Relaxed structures from a DFT study of interstitial B in SiC (P63mc); 4H polytype

They can include metastable forms, forms that only their symmetry keeps from distorting, and reference structures, such as a clean host or a free molecule. Many lattices were held, and may come from another functional. Learned potentials proposed many of the starting structures, and made any amorphous part.

A supercell with the defect (1 B, 48 C and 48 Si atoms, charge +2, net moment 1 μB), relaxed in r2SCAN:
97
Lattice="9.2337 5.3311 0 -9.2337 5.3311 0 0 5.3311 10.0772" pbc="T T T"
Si 4.613 2.666 0.001
Si 1.541 7.997 0.001
C -1.54 2.683 1.87
C 1.537 2.663 1.888
C -6.152 5.326 1.891
C -3.079 5.337 1.89
C -0.001 5.337 1.89
C 3.071 5.326 1.891
C 6.137 5.322 1.868
C -4.624 7.992 1.891
C -1.54 7.998 1.887
C 1.544 7.992 1.892
C 4.617 7.994 1.887
C 0.017 10.652 1.866
Si -0.013 1.768 2.452
Si -4.61 4.439 2.509
Si 1.532 4.439 2.509
Si 4.605 4.435 2.499
Si -1.54 4.455 2.5
Si -6.161 7.1 2.509
Si -3.081 7.115 2.509
Si 0.003 7.115 2.509
Si 3.083 7.1 2.509
Si 6.167 7.1 2.452
Si -1.539 9.789 2.45
Si 1.55 9.766 2.5
B -1.539 11.549 4.162
C 1.51 4.425 4.41
C -1.539 4.482 4.405
C 6.258 7.047 4.391
C -6.182 7.09 4.41
C -3.079 7.14 4.41
C 0.001 7.138 4.41
C 3.106 7.09 4.411
C -4.652 9.752 4.404
C 1.574 9.752 4.404
C 4.645 9.756 4.41
C -1.538 9.894 4.389
C -0.104 12.377 4.391
Si 3.053 5.317 5.046
Si -3.08 5.359 5.045
Si 0.001 5.358 5.045
Si -4.641 7.983 5.045
Si 1.562 7.983 5.046
Si 3.101 10.648 5.046
Si -7.696 7.994 5.06
Si -1.539 8 5.059
Si 4.618 7.995 5.059
Si 7.694 8.137 5.131
Si -3.202 10.593 5.131
Si 0.123 10.592 5.131
C -0.002 5.338 6.926
C -4.625 7.995 6.925
C -1.541 8.014 6.927
C 1.544 7.996 6.925
C 4.628 7.989 6.927
C -6.162 10.658 6.926
C 3.081 10.658 6.926
C 6.155 10.67 6.926
C 1.525 13.32 6.927
C -3.09 10.658 6.956
C 0.008 10.658 6.956
C -1.54 13.34 6.955
Si -1.541 6.224 7.559
Si 1.539 6.222 7.562
Si -6.16 8.886 7.562
Si -3.091 8.873 7.576
Si 0.008 8.874 7.576
Si 3.078 8.886 7.562
Si 6.144 8.901 7.577
Si -4.637 11.553 7.58
Si -1.541 11.553 7.569
Si 1.554 11.552 7.58
Si 4.613 11.553 7.562
Si 0.008 14.232 7.576
C -1.541 6.225 9.449
C 1.542 6.223 9.449
C 4.611 11.554 9.449
C -6.16 8.886 9.451
C -3.083 8.888 9.455
C 0.002 8.888 9.455
C 3.079 8.887 9.451
C 6.151 8.886 9.455
C -4.621 11.553 9.46
C -1.541 11.553 9.451
C 1.54 11.553 9.46
C 0.001 14.217 9.455
Si 0.007 5.332 10.056
Si -4.622 7.997 10.07
Si -1.54 8.005 10.058
Si 1.542 7.996 10.069
Si -6.157 10.661 10.075
Si -3.081 10.665 10.076
Si 0.001 10.665 10.076
Si 3.078 10.661 10.075
Si 6.147 10.664 10.057
Si -1.54 13.33 10.069

A supercell with the defect (1 B, 48 C and 48 Si atoms, charge +2, net moment 1 μB), relaxed in HSE06:
97
Lattice="9.2337 5.3311 0 -9.2337 5.3311 0 0 5.3311 10.0772" pbc="T T T"
Si 4.613 2.666 0.001
Si 1.542 7.997 0
C -1.54 2.683 1.871
C 1.537 2.663 1.888
C -6.152 5.326 1.891
C -3.079 5.338 1.89
C -0.001 5.337 1.89
C 3.071 5.326 1.891
C 6.138 5.322 1.869
C -4.624 7.992 1.892
C -1.54 7.998 1.888
C 1.544 7.992 1.892
C 4.617 7.994 1.887
C 0.017 10.652 1.868
Si -0.014 1.767 2.453
Si -4.61 4.439 2.508
Si 1.531 4.439 2.509
Si 4.605 4.435 2.499
Si -1.54 4.456 2.5
Si -6.161 7.1 2.509
Si -3.081 7.115 2.509
Si 0.002 7.115 2.509
Si 3.083 7.1 2.509
Si 6.168 7.1 2.453
Si -1.539 9.789 2.451
Si 1.55 9.765 2.5
B -1.538 11.549 4.166
C 1.508 4.424 4.41
C -1.539 4.483 4.404
C 6.263 7.044 4.391
C -6.183 7.088 4.41
C -3.079 7.142 4.41
C 0.001 7.14 4.41
C 3.107 7.089 4.411
C -4.653 9.751 4.404
C 1.575 9.751 4.404
C 4.647 9.755 4.41
C -1.538 9.899 4.39
C -0.108 12.374 4.392
Si 3.052 5.316 5.045
Si -3.079 5.36 5.045
Si 0 5.359 5.045
Si -4.642 7.982 5.044
Si 1.563 7.982 5.045
Si 3.102 10.647 5.045
Si -7.7 7.992 5.058
Si -1.539 8.004 5.058
Si 4.621 7.992 5.058
Si 7.694 8.138 5.132
Si -3.203 10.592 5.132
Si 0.125 10.591 5.132
C -0.002 5.339 6.926
C -4.626 7.995 6.925
C -1.541 8.015 6.927
C 1.544 7.996 6.925
C 4.629 7.989 6.926
C -6.162 10.658 6.926
C 3.081 10.658 6.926
C 6.155 10.67 6.926
C 1.524 13.32 6.927
C -3.09 10.658 6.957
C 0.009 10.658 6.957
C -1.54 13.34 6.956
Si -1.541 6.225 7.559
Si 1.539 6.222 7.562
Si -6.161 8.886 7.561
Si -3.091 8.873 7.576
Si 0.009 8.873 7.577
Si 3.079 8.886 7.561
Si 6.144 8.902 7.577
Si -4.637 11.553 7.58
Si -1.541 11.553 7.569
Si 1.555 11.552 7.58
Si 4.613 11.553 7.562
Si 0.008 14.232 7.577
C -1.541 6.225 9.45
C 1.542 6.223 9.449
C 4.611 11.554 9.449
C -6.16 8.886 9.451
C -3.083 8.889 9.455
C 0.002 8.888 9.456
C 3.079 8.887 9.451
C 6.151 8.887 9.455
C -4.621 11.553 9.46
C -1.541 11.553 9.451
C 1.54 11.553 9.46
C 0.001 14.218 9.455
Si 0.007 5.333 10.056
Si -4.622 7.997 10.069
Si -1.54 8.005 10.059
Si 1.542 7.996 10.069
Si -6.157 10.661 10.075
Si -3.081 10.665 10.075
Si 0.001 10.665 10.075
Si 3.078 10.661 10.075
Si 6.147 10.664 10.057
Si -1.54 13.331 10.069

A supercell with the defect (1 B, 48 C and 48 Si atoms, charge +2, net moment 1 μB), relaxed in PBEsol:
97
Lattice="9.2337 5.3311 0 -9.2337 5.3311 0 0 5.3311 10.0772" pbc="T T T"
Si 4.613 2.666 0.001
Si 1.542 7.997 0.001
C -1.541 2.683 1.872
C 1.538 2.664 1.888
C -6.151 5.326 1.89
C -3.079 5.338 1.89
C -0.001 5.337 1.89
C 3.071 5.326 1.89
C 6.137 5.322 1.87
C -4.624 7.992 1.891
C -1.54 7.997 1.888
C 1.544 7.991 1.892
C 4.616 7.995 1.886
C 0.018 10.652 1.868
Si -0.013 1.767 2.453
Si -4.61 4.439 2.508
Si 1.531 4.44 2.509
Si 4.604 4.434 2.499
Si -1.54 4.456 2.499
Si -6.161 7.099 2.509
Si -3.081 7.115 2.509
Si 0.003 7.115 2.509
Si 3.083 7.1 2.509
Si 6.167 7.1 2.453
Si -1.539 9.789 2.45
Si 1.551 9.765 2.499
B -1.538 11.549 4.171
C 1.506 4.423 4.409
C -1.539 4.487 4.401
C 6.263 7.044 4.391
C -6.184 7.087 4.408
C -3.079 7.144 4.409
C 0.002 7.142 4.409
C 3.109 7.088 4.41
C -4.656 9.749 4.401
C 1.579 9.749 4.401
C 4.649 9.754 4.409
C -1.538 9.9 4.389
C -0.109 12.374 4.392
Si 3.051 5.315 5.045
Si -3.079 5.362 5.045
Si 0 5.362 5.044
Si -4.644 7.981 5.044
Si 1.565 7.981 5.045
Si 3.104 10.646 5.045
Si -7.704 7.989 5.057
Si -1.539 8.01 5.056
Si 4.626 7.99 5.056
Si 7.694 8.143 5.134
Si -3.207 10.591 5.134
Si 0.129 10.589 5.135
C -0.002 5.339 6.926
C -4.626 7.995 6.924
C -1.541 8.016 6.927
C 1.545 7.996 6.925
C 4.629 7.989 6.926
C -6.162 10.658 6.925
C 3.081 10.658 6.926
C 6.155 10.67 6.926
C 1.524 13.319 6.927
C -3.09 10.658 6.96
C 0.008 10.658 6.96
C -1.54 13.34 6.96
Si -1.541 6.226 7.558
Si 1.539 6.222 7.561
Si -6.161 8.885 7.56
Si -3.092 8.873 7.577
Si 0.009 8.873 7.577
Si 3.079 8.885 7.56
Si 6.144 8.902 7.577
Si -4.638 11.553 7.58
Si -1.541 11.553 7.569
Si 1.555 11.553 7.581
Si 4.612 11.554 7.562
Si 0.008 14.233 7.577
C -1.541 6.225 9.45
C 1.542 6.223 9.449
C 4.611 11.554 9.449
C -6.16 8.886 9.45
C -3.084 8.888 9.456
C 0.002 8.888 9.457
C 3.079 8.886 9.45
C 6.151 8.887 9.456
C -4.622 11.553 9.461
C -1.541 11.553 9.452
C 1.54 11.553 9.46
C 0.002 14.218 9.456
Si 0.007 5.333 10.057
Si -4.623 7.997 10.069
Si -1.54 8.004 10.059
Si 1.543 7.996 10.069
Si -6.157 10.66 10.075
Si -3.081 10.665 10.075
Si 0.001 10.665 10.075
Si 3.078 10.661 10.075
Si 6.147 10.664 10.057
Si -1.54 13.331 10.069

A supercell with the defect (1 B, 48 C and 48 Si atoms, charge +2, net moment 1 μB), relaxed in RPBE:
97
Lattice="9.2337 5.3311 0 -9.2337 5.3311 0 0 5.3311 10.0772" pbc="T T T"
Si 4.613 2.666 0.001
Si 1.542 7.997 0.001
C -1.541 2.684 1.871
C 1.537 2.663 1.889
C -6.151 5.326 1.89
C -3.079 5.338 1.89
C -0.001 5.338 1.89
C 3.071 5.326 1.89
C 6.136 5.321 1.868
C -4.624 7.992 1.891
C -1.54 7.998 1.888
C 1.544 7.991 1.892
C 4.616 7.994 1.887
C 0.018 10.651 1.867
Si -0.014 1.767 2.453
Si -4.61 4.439 2.509
Si 1.531 4.439 2.509
Si 4.604 4.434 2.499
Si -1.54 4.456 2.499
Si -6.161 7.099 2.51
Si -3.081 7.115 2.51
Si 0.003 7.115 2.51
Si 3.083 7.1 2.509
Si 6.168 7.099 2.453
Si -1.539 9.79 2.451
Si 1.551 9.765 2.499
B -1.538 11.549 4.157
C 1.507 4.424 4.409
C -1.539 4.486 4.402
C 6.259 7.047 4.392
C -6.184 7.088 4.408
C -3.079 7.143 4.409
C 0.002 7.141 4.409
C 3.108 7.089 4.41
C -4.655 9.75 4.401
C 1.578 9.749 4.401
C 4.648 9.755 4.409
C -1.538 9.894 4.391
C -0.104 12.376 4.393
Si 3.051 5.316 5.045
Si -3.08 5.362 5.045
Si 0 5.36 5.045
Si -4.643 7.981 5.044
Si 1.564 7.981 5.045
Si 3.103 10.647 5.045
Si -7.702 7.991 5.057
Si -1.539 8.007 5.057
Si 4.623 7.991 5.056
Si 7.694 8.141 5.134
Si -3.205 10.591 5.134
Si 0.127 10.59 5.134
C -0.002 5.339 6.926
C -4.626 7.995 6.924
C -1.541 8.015 6.927
C 1.545 7.996 6.925
C 4.629 7.989 6.927
C -6.162 10.658 6.925
C 3.081 10.658 6.926
C 6.155 10.67 6.926
C 1.524 13.32 6.927
C -3.089 10.659 6.96
C 0.008 10.659 6.96
C -1.54 13.34 6.96
Si -1.541 6.225 7.559
Si 1.539 6.222 7.562
Si -6.161 8.885 7.561
Si -3.092 8.873 7.577
Si 0.009 8.873 7.577
Si 3.079 8.886 7.561
Si 6.144 8.902 7.577
Si -4.638 11.553 7.58
Si -1.541 11.553 7.57
Si 1.555 11.552 7.58
Si 4.613 11.554 7.562
Si 0.008 14.233 7.577
C -1.541 6.225 9.45
C 1.542 6.223 9.448
C 4.611 11.554 9.449
C -6.16 8.886 9.451
C -3.084 8.889 9.456
C 0.003 8.888 9.456
C 3.079 8.886 9.451
C 6.151 8.886 9.456
C -4.621 11.553 9.46
C -1.541 11.553 9.452
C 1.54 11.553 9.46
C 0.002 14.217 9.456
Si 0.007 5.333 10.056
Si -4.622 7.997 10.07
Si -1.54 8.005 10.058
Si 1.542 7.996 10.069
Si -6.157 10.66 10.075
Si -3.081 10.665 10.076
Si 0.001 10.665 10.076
Si 3.078 10.661 10.075
Si 6.147 10.664 10.056
Si -1.54 13.331 10.07

A supercell with the defect (1 B, 80 C and 80 Si atoms, charge +2, net moment 1 μB), relaxed in r2SCAN:
161
Lattice="-6.1558 10.6622 0 7.6948 -2.6655 -10.0772 -12.3116 -5.3311 0" pbc="T T T"
Si -6.151 -5.333 -10.071
Si -7.692 -2.664 -10.068
Si 1.54 -2.666 -10.074
Si 4.619 -2.667 -10.072
Si -0.001 -0.001 -10.071
Si 3.081 0 -10.068
Si -1.539 2.666 -10.074
Si 1.54 2.667 -10.07
Si 0 5.334 -10.072
C -6.153 -5.332 -8.183
C -3.077 -5.331 -8.193
C -7.692 -2.661 -8.183
C -4.615 -2.664 -8.186
C -1.541 -2.663 -8.189
C 1.539 -2.662 -8.187
C 4.612 -2.667 -8.185
C -9.238 -0.002 -8.188
C -6.156 0.002 -8.194
C -3.078 -0.001 -8.19
C 0.001 0.001 -8.187
C 3.08 0.003 -8.185
C -10.778 2.665 -8.189
C -7.711 2.658 -8.215
C -4.602 2.658 -8.216
C -1.537 2.665 -8.187
C 1.54 2.665 -8.187
C -3.082 5.33 -8.195
C -0.005 5.33 -8.184
C -6.156 5.35 -8.216
Si -4.614 -6.222 -7.566
Si -6.155 -3.554 -7.559
Si -3.076 -3.554 -7.567
Si -0.001 -3.542 -7.577
Si -7.696 -0.883 -7.565
Si -4.618 -0.885 -7.567
Si -1.539 -0.887 -7.562
Si 1.542 -0.883 -7.559
Si 4.617 -0.889 -7.558
Si -9.246 1.772 -7.578
Si -6.157 1.792 -7.63
Si -3.07 1.772 -7.577
Si 0.003 1.777 -7.559
Si 3.08 1.781 -7.557
Si -7.684 4.437 -7.63
Si -4.632 4.436 -7.629
Si -1.546 4.441 -7.565
Si 1.533 4.44 -7.56
Si -3.083 7.106 -7.566
Si -0.007 7.107 -7.56
B -6.157 3.553 -5.916
C -7.691 -6.226 -5.664
C -6.152 -3.553 -5.665
C -3.062 -3.567 -5.666
C -9.226 -3.543 -5.664
C -10.788 -0.893 -5.665
C -7.689 -0.859 -5.665
C -4.622 -0.867 -5.666
C -1.537 -0.887 -5.665
C 1.545 -0.88 -5.664
C -12.325 1.773 -5.665
C -9.268 1.76 -5.673
C -3.051 1.761 -5.671
C 0.004 1.776 -5.664
C -6.157 1.898 -5.688
C -10.746 4.435 -5.666
C -7.59 4.383 -5.689
C -4.724 4.382 -5.687
C -1.571 4.435 -5.665
C -6.157 7.143 -5.671
C -3.102 7.088 -5.666
Si -9.224 -5.322 -5.039
Si -6.151 -5.331 -5.04
Si -7.687 -2.66 -5.039
Si -4.62 -2.668 -5.039
Si -1.546 -2.646 -5.031
Si -9.253 -0.018 -5.034
Si -6.156 -0.007 -5.018
Si -3.066 -0.015 -5.031
Si 0.005 0.002 -5.036
Si -10.8 2.662 -5.034
Si -1.516 2.662 -5.031
Si 1.542 2.663 -5.038
Si -9.241 5.336 -5.019
Si -3.074 5.335 -5.015
Si -0.012 5.331 -5.037
Si -4.608 8.021 -5.032
Si -1.546 7.991 -5.039
Si -7.818 2.596 -4.946
Si -4.498 2.599 -4.944
Si -6.155 5.47 -4.946
C -9.232 -5.329 -3.153
C -10.773 -2.666 -3.153
C -7.692 -2.661 -3.155
C -4.612 -2.663 -3.156
C -12.318 -0.003 -3.152
C -9.238 -0.001 -3.151
C 0 -0.001 -3.151
C -13.856 2.661 -3.154
C -10.776 2.662 -3.151
C -12.308 5.329 -3.156
C -6.155 0.016 -3.149
C -3.076 0 -3.148
C -7.705 2.66 -3.119
C -4.608 2.661 -3.117
C -1.537 2.663 -3.147
C -9.22 5.324 -3.15
C -6.156 5.341 -3.118
C -3.092 5.323 -3.145
C -7.694 7.998 -3.147
C -4.618 7.998 -3.149
Si -10.772 -4.442 -2.523
Si -7.693 -4.442 -2.528
Si -12.307 -1.779 -2.516
Si -9.236 -1.781 -2.523
Si -6.153 -1.78 -2.524
Si -3.076 -1.777 -2.513
Si -13.848 0.889 -2.517
Si -10.779 0.884 -2.516
Si -7.705 0.871 -2.496
Si -4.607 0.873 -2.493
Si -1.533 0.886 -2.512
Si -15.387 3.557 -2.522
Si -12.317 3.551 -2.524
Si -9.254 3.554 -2.496
Si -6.156 3.554 -2.501
Si -3.058 3.554 -2.492
Si -10.775 6.221 -2.525
Si -7.704 6.235 -2.494
Si -4.607 6.235 -2.493
Si -6.154 8.89 -2.513
C -10.776 -4.442 -0.631
C -12.312 -1.777 -0.623
C -9.236 -1.775 -0.632
C -6.151 -1.772 -0.635
C -13.852 0.886 -0.625
C -10.774 0.887 -0.624
C -7.695 0.886 -0.616
C -4.615 0.888 -0.614
C -1.54 0.888 -0.621
C -12.312 3.549 -0.633
C -15.39 3.551 -0.631
C -9.235 3.554 -0.616
C -6.155 3.553 -0.621
C -3.074 3.555 -0.612
C -13.848 6.22 -0.633
C -10.766 6.219 -0.635
C -7.695 6.22 -0.614
C -4.615 6.22 -0.614
C -9.231 8.886 -0.623
C -6.156 8.884 -0.621
Si -10.774 -2.666 -0.012
Si -7.695 -2.658 -0.029
Si -12.312 -0.001 0
Si -9.239 -0.002 -0.002
Si -0.002 0 -0.003
Si -13.852 2.664 -0.012
Si -10.777 2.662 -0.002
Si -15.396 5.328 -0.028
Si -12.306 5.326 -0.03
Si -10.77 7.998 -0.013
Si -4.618 7.999 0.001
